Relaxed structures from a DFT study of N2H4 adsorbed on Si0.5Ge0.5(100), with OH on each dimer's Si and H on its Ge, on alternate sides of the row

They can include metastable forms and reference structures, such as a clean host or a free molecule. Learned potentials proposed many of the starting structures, and made any amorphous part.

A slab (Ge28H28N2O4Si28), relaxed in r2SCAN+rVV10 with the first 32 atoms held:
90
Lattice="11.0667 0 0 0 11.0667 0 0 0 28" pbc="T T F"
H 3.598 0.842 5.015
H 9.121 0.841 5.006
H 4.704 1.916 5.021
H 10.257 1.954 5.036
H 0.807 3.582 5.037
H 6.372 3.599 5.017
H 1.93 4.685 5.029
H 7.483 4.721 5.046
H 9.133 6.326 5.044
H 3.584 6.371 5
H 4.724 7.489 5.036
H 10.237 7.505 5.044
H 0.831 9.102 5.049
H 6.342 9.119 5.042
H 1.928 10.234 5.017
H 7.467 10.225 5.018
Ge 2.767 0 5.959
Ge 8.3 0 5.959
Si 0 2.767 5.959
Ge 5.533 2.767 5.959
Ge 2.767 5.533 5.959
Si 8.3 5.533 5.959
Si 0 8.3 5.959
Si 5.533 8.3 5.959
Si 1.383 1.383 7.343
Ge 6.917 1.383 7.343
Si 4.15 4.15 7.343
Ge 9.683 4.15 7.343
Si 1.383 6.917 7.343
Si 6.917 6.917 7.343
Ge 4.15 9.683 7.343
Ge 9.683 9.683 7.343
Si 2.722 2.809 8.675
Si 0.048 5.516 8.703
Ge 5.539 5.527 8.721
Ge 2.755 8.274 8.741
Si 8.257 8.305 8.688
Si 5.547 11.052 8.715
Ge 0.001 0.043 8.759
Ge 8.333 2.737 8.788
Ge 4.115 1.391 9.99
Ge 9.662 6.903 9.988
Si 1.363 4.129 10.133
Si 6.94 4.161 10.068
Si 1.397 9.697 10.056
Si 9.72 1.396 10.226
Ge 4.166 6.912 10.216
Ge 6.906 9.671 10.164
Ge 5.534 2.78 11.381
Si 8.294 5.535 11.366
Ge 11.048 8.329 11.369
Si 2.772 11.051 11.356
Si 0.03 2.77 11.577
Ge 2.72 5.497 11.611
Si 5.542 8.301 11.625
Ge 8.343 11.06 11.63
Si 1.445 1.282 12.807
Si 6.99 6.843 12.829
Si 4.085 9.753 12.828
Ge 6.838 1.432 12.936
Ge 9.654 4.247 12.875
Ge 1.273 6.979 12.927
Si 9.762 9.604 12.921
Ge 4.208 4.085 12.965
Si 5.018 0.414 14.106
Ge 3.268 2.139 14.121
Si 6.057 5.09 14.112
Ge 8.792 7.77 14.128
Ge 2.257 8.879 14.107
Si 0.486 10.599 14.079
Ge 7.779 3.33 14.154
Si 10.539 6.049 14.201
H 2.991 5.71 15.35
H 8.338 8.152 15.548
H 2.835 2.429 15.578
H 8.159 2.989 15.608
O 5.601 5.573 15.649
H 2.668 8.536 15.553
O 5.377 10.927 15.628
O 0.006 11.043 15.603
O 10.918 5.674 15.736
H 0.842 5.54 15.93
H 0.604 0.544 16.098
H 6.288 6.037 16.137
H 5.957 0.409 16.163
N 2.468 5.394 16.167
H 2.706 4.416 16.294
H 3.87 6.341 17.249
N 2.891 6.088 17.35
H 2.357 6.948 17.391

A slab (Ge28H28N2O4Si28), relaxed in r2SCAN+rVV10 with the first 32 atoms held:
90
Lattice="11.0667 0 0 0 11.0667 0 0 0 28" pbc="T T F"
H 3.598 0.842 5.015
H 9.121 0.841 5.006
H 4.704 1.916 5.021
H 10.257 1.954 5.036
H 0.807 3.582 5.037
H 6.372 3.599 5.017
H 1.93 4.685 5.029
H 7.483 4.721 5.046
H 9.133 6.326 5.044
H 3.584 6.371 5
H 4.724 7.489 5.036
H 10.237 7.505 5.044
H 0.831 9.102 5.049
H 6.342 9.119 5.042
H 1.928 10.234 5.017
H 7.467 10.225 5.018
Ge 2.767 0 5.959
Ge 8.3 0 5.959
Si 0 2.767 5.959
Ge 5.533 2.767 5.959
Ge 2.767 5.533 5.959
Si 8.3 5.533 5.959
Si 0 8.3 5.959
Si 5.533 8.3 5.959
Si 1.383 1.383 7.343
Ge 6.917 1.383 7.343
Si 4.15 4.15 7.343
Ge 9.683 4.15 7.343
Si 1.383 6.917 7.343
Si 6.917 6.917 7.343
Ge 4.15 9.683 7.343
Ge 9.683 9.683 7.343
Si 2.726 2.807 8.673
Si 0.047 5.519 8.702
Ge 5.541 5.524 8.722
Ge 2.754 8.275 8.741
Si 8.255 8.31 8.688
Si 5.548 11.053 8.715
Ge 11.063 0.042 8.761
Ge 8.332 2.737 8.788
Ge 4.124 1.394 9.991
Ge 9.662 6.911 9.987
Si 1.366 4.129 10.124
Si 6.93 4.146 10.072
Si 1.395 9.698 10.056
Si 9.709 1.389 10.229
Ge 4.17 6.914 10.211
Ge 6.913 9.683 10.169
Si 8.284 5.54 11.349
Si 2.773 11.054 11.347
Ge 5.548 2.753 11.404
Ge 11.047 8.334 11.38
Si 0.035 2.759 11.56
Ge 2.736 5.484 11.598
Si 5.543 8.313 11.617
Ge 8.333 0.005 11.663
Si 1.458 1.292 12.799
Ge 9.638 4.225 12.835
Si 6.982 6.845 12.817
Si 4.092 9.77 12.817
Ge 1.3 6.973 12.91
Si 9.77 9.621 12.944
Ge 6.825 1.411 13.009
Ge 4.211 4.078 12.955
Ge 3.255 2.163 14.138
Ge 7.765 3.357 14.14
Si 6.039 5.107 14.108
Si 10.555 6.01 14.121
Ge 8.815 7.742 14.098
Ge 2.284 8.863 14.095
Si 0.536 10.59 14.066
Si 4.974 0.406 14.175
H 2.67 8.528 15.548
H 2.785 2.504 15.569
H 8.219 3.128 15.599
O 5.59 5.568 15.64
H 8.38 8.06 15.55
H 7.865 10.185 15.643
O 0.158 11.043 15.636
N 8.234 0.057 15.744
O 10.911 5.489 15.657
O 5.236 10.907 15.684
H 6.107 6.274 16.037
H 9.226 11.064 15.964
H 0.809 0.547 16.056
H 0.506 5.998 16.133
H 5.983 0.243 16.224
H 7.631 1.692 16.697
N 7.49 0.691 16.794
H 7.814 0.416 17.718

A slab (Ge28H28N2O4Si28), relaxed in r2SCAN+rVV10 with the first 32 atoms held:
90
Lattice="11.0667 0 0 0 11.0667 0 0 0 28" pbc="T T F"
H 3.598 0.842 5.015
H 9.121 0.841 5.006
H 4.704 1.916 5.021
H 10.257 1.954 5.036
H 0.807 3.582 5.037
H 6.372 3.599 5.017
H 1.93 4.685 5.029
H 7.483 4.721 5.046
H 9.133 6.326 5.044
H 3.584 6.371 5
H 4.724 7.489 5.036
H 10.237 7.505 5.044
H 0.831 9.102 5.049
H 6.342 9.119 5.042
H 1.928 10.234 5.017
H 7.467 10.225 5.018
Ge 2.767 0 5.959
Ge 8.3 0 5.959
Si 0 2.767 5.959
Ge 5.533 2.767 5.959
Ge 2.767 5.533 5.959
Si 8.3 5.533 5.959
Si 0 8.3 5.959
Si 5.533 8.3 5.959
Si 1.383 1.383 7.343
Ge 6.917 1.383 7.343
Si 4.15 4.15 7.343
Ge 9.683 4.15 7.343
Si 1.383 6.917 7.343
Si 6.917 6.917 7.343
Ge 4.15 9.683 7.343
Ge 9.683 9.683 7.343
Si 2.723 2.808 8.675
Si 0.048 5.516 8.702
Ge 5.538 5.529 8.72
Ge 2.755 8.274 8.743
Si 8.254 8.308 8.688
Si 5.544 11.053 8.715
Ge 0.003 0.04 8.761
Ge 8.335 2.737 8.787
Ge 4.114 1.388 9.993
Ge 9.662 6.906 9.985
Si 1.366 4.131 10.131
Si 6.934 4.156 10.061
Si 1.402 9.7 10.063
Si 9.721 1.394 10.225
Ge 4.167 6.913 10.218
Ge 6.9 9.673 10.166
Ge 5.532 2.778 11.378
Si 8.283 5.54 11.352
Ge 11.052 8.325 11.371
Si 2.775 11.052 11.37
Ge 8.334 0.002 11.63
Si 0.042 2.762 11.571
Ge 2.732 5.487 11.612
Si 5.531 8.311 11.632
Si 1.459 1.294 12.825
Ge 9.639 4.229 12.84
Si 6.978 6.84 12.822
Ge 6.822 1.43 12.941
Ge 1.297 6.983 12.927
Si 9.758 9.61 12.911
Si 4.093 9.773 12.852
Ge 4.205 4.067 12.965
Ge 7.764 3.346 14.134
Si 6.035 5.096 14.111
Si 10.543 6.02 14.128
Ge 8.802 7.755 14.097
Ge 2.26 8.885 14.122
Si 0.484 10.599 14.066
Si 5.035 0.413 14.175
Ge 3.275 2.144 14.165
H 8.371 8.096 15.54
H 2.812 2.508 15.59
H 8.189 3.052 15.587
O 5.566 5.545 15.637
H 2.638 8.542 15.575
O 11.04 11.051 15.597
H 8.619 0.475 15.684
O 10.885 5.487 15.661
O 5.463 10.993 15.668
H 6.406 0.145 15.977
H 0.564 0.581 16.068
H 6.15 6.142 16.112
H 0.443 6.009 16.173
N 7.972 0.395 16.467
H 8.033 1.269 16.977
H 7.873 9.585 17.096
H 9.371 10.217 17.192
N 8.389 10.415 17.362

A slab (Ge28H28N2O4Si28), relaxed in r2SCAN+rVV10 with the first 32 atoms held:
90
Lattice="11.0667 0 0 0 11.0667 0 0 0 28" pbc="T T F"
H 3.598 0.842 5.015
H 9.121 0.841 5.006
H 4.704 1.916 5.021
H 10.257 1.954 5.036
H 0.807 3.582 5.037
H 6.372 3.599 5.017
H 1.93 4.685 5.029
H 7.483 4.721 5.046
H 9.133 6.326 5.044
H 3.584 6.371 5
H 4.724 7.489 5.036
H 10.237 7.505 5.044
H 0.831 9.102 5.049
H 6.342 9.119 5.042
H 1.928 10.234 5.017
H 7.467 10.225 5.018
Ge 2.767 0 5.959
Ge 8.3 0 5.959
Si 0 2.767 5.959
Ge 5.533 2.767 5.959
Ge 2.767 5.533 5.959
Si 8.3 5.533 5.959
Si 0 8.3 5.959
Si 5.533 8.3 5.959
Si 1.383 1.383 7.343
Ge 6.917 1.383 7.343
Si 4.15 4.15 7.343
Ge 9.683 4.15 7.343
Si 1.383 6.917 7.343
Si 6.917 6.917 7.343
Ge 4.15 9.683 7.343
Ge 9.683 9.683 7.343
Si 2.722 2.808 8.675
Si 0.045 5.517 8.703
Ge 5.539 5.529 8.721
Ge 2.759 8.273 8.741
Si 8.255 8.305 8.689
Si 5.545 11.051 8.714
Ge 0.001 0.042 8.76
Ge 8.332 2.74 8.787
Ge 4.118 1.391 9.989
Ge 9.656 6.9 9.992
Si 1.363 4.133 10.13
Si 6.936 4.16 10.068
Si 1.401 9.696 10.054
Si 9.716 1.396 10.223
Ge 4.168 6.912 10.218
Ge 6.902 9.671 10.166
Ge 5.529 2.782 11.38
Si 8.277 5.541 11.374
Ge 11.053 8.325 11.363
Si 2.771 11.055 11.357
Si 0.032 2.769 11.569
Ge 2.735 5.484 11.608
Si 5.545 8.299 11.635
Ge 8.335 11.065 11.628
Si 1.451 1.295 12.807
Si 4.082 9.755 12.833
Ge 6.835 1.44 12.938
Ge 9.626 4.218 12.862
Si 6.978 6.836 12.86
Ge 1.29 6.973 12.915
Si 9.768 9.614 12.902
Ge 4.228 4.094 12.966
Si 4.995 0.44 14.096
Ge 3.256 2.175 14.131
Si 10.537 6.023 14.131
Ge 8.816 7.775 14.101
Ge 2.238 8.887 14.099
Si 0.479 10.615 14.065
Ge 7.754 3.337 14.177
Si 6.035 5.107 14.188
H 8.449 8.156 15.548
H 2.826 2.482 15.58
H 8.184 2.957 15.606
H 2.615 8.548 15.556
O 5.376 10.943 15.63
O 0.01 11.051 15.598
O 5.625 5.542 15.698
O 10.886 5.487 15.661
H 5.967 8.729 15.834
H 0.533 0.668 16.026
H 5.793 6.5 16.008
H 5.907 0.476 16.163
H 0.255 6.108 16.251
N 5.912 8.026 16.568
H 4.037 7.689 17.109
H 6.752 8.126 17.128
H 4.482 9.245 17.275
N 4.789 8.289 17.429
